Na2HOCl (P21/m)

This crystal was modelled from Na2HOBr (P21/m; itself a constructed crystal) by replacing Br by Cl. Relaxed with PBEsol (VASP) in place of PBEsol (our DFT code), this cell has proportions that differ by 2%, so its geometry is uncertain.

The geometry is from r2SCAN (our DFT code, 500 eV cutoff) under symmetry constraints. Single-point runs followed with the hybrid HSE06 (VASP). Values from PBEsol (our DFT code) and the machine-learned potential SevenNet-0 follow a separate relaxation.

Computing times, on virtual CPUs of a shared AMD EPYC server
Method | k-points | One run
r2SCAN (our DFT code) | 5×7×4 | 33 s on 1 CPU
PBEsol (our DFT code) | 5×7×4 | 32 s on 1 CPU
r2SCAN+D4 (our DFT code) | 5×7×4 | 25 s on 1 CPU
mTASK (VASP) | 5×7×4 | not given
HSE06 (VASP) | 3×4×2 | not given
MN12-SX (VASP) | 3×4×2 | not given
HSE06+BSE (VASP) | 5×8×4 | not given
SevenNet-0 | n/a | under 1 s on 1 CPU
One run is the wall time to compute the 10-atom cell from scratch, at fixed geometry with those k-points, plus any analysis of its bands, orbitals and charges, which differs between methods. The time of a method with +BSE in its name includes its semilocal bands and screening, but not the run whose gap it borrows.

The crystal is monoclinic, P21/m (No. 11), with a = 5.838 Å, b = 3.634 Å, c = 7.265 Å, β = 102.2°. Its sites are H 2e (0.369, 1/4, 0.700); O 2e (0.202, 1/4, 0.654); Na 2e (0.189, 3/4, 0.439), 2e (0.791, 1/4, 0.129); Cl 2e (0.291, 1/4, 0.171).

Band gap (eV): r2SCAN gives 4.69, HSE06 gives 5.65, PBEsol gives 3.81
Formation energy (eV/atom): r2SCAN gives −1.700, PBEsol gives −1.559, SevenNet-0 gives −1.572
Volume per atom (Å³): r2SCAN gives 15.06, PBEsol gives 15.02, SevenNet-0 gives 15.87
Mean static permittivity: r2SCAN gives 6.2, PBEsol gives 7.2
Bulk modulus (GPa): SevenNet-0 gives 24
Harmonic-mean electron mass (m_e): r2SCAN gives 0.444, PBEsol gives 0.415
Mean electronic permittivity: r2SCAN gives 2.34, PBEsol gives 2.52

In r2SCAN the gap is direct; the valence edge is mainly O p. mTASK in the program VASP disagrees on the band gap, giving 8.32 eV. Excitons were added by the Bethe-Salpeter equation (HSE06+BSE, in VASP), on PBEsol bands moved rigidly to the gap of HSE06. In tests, such excitons' binding energies lay up to 35% above those of published calculations. The ions are held still. In a polar crystal their screening weakens the real binding, at times severalfold if it is well under 1 eV. The equation's k-mesh and limited bands can put its refractive index 5% off, or 10% near the absorption edge. HSE06's gap is often 1 to 3 eV too narrow in a wide-gap crystal, and about 1 eV in a thin film, which puts the excitons too low by as much, and an index up to 15% too high. In HSE06+BSE, the lowest direct exciton's binding energy is 1.11 eV, the lowest bright exciton's energy is 4.54 eV and the mean refractive index at 589 nm is 1.70. The binding energy counts from the smallest direct gap, and that exciton is bright. The cohesive energies that follow leave out zero-point motion and spin-orbit coupling. Auxiliary-field quantum Monte Carlo (AFQMC, in our DFT code with VASP) gives a cohesive energy of 3.47 ± 0.08 eV/atom at the r2SCAN geometry, while PBEsol gives 3.48, r2SCAN gives 3.39, Hartree-Fock gives 2.39 and the RPA on Hartree-Fock's orbitals gives 3.25.

At 0 K, r2SCAN finds no imaginary vibration at the zone centre, though PBEsol finds almost no stiffness against one strain.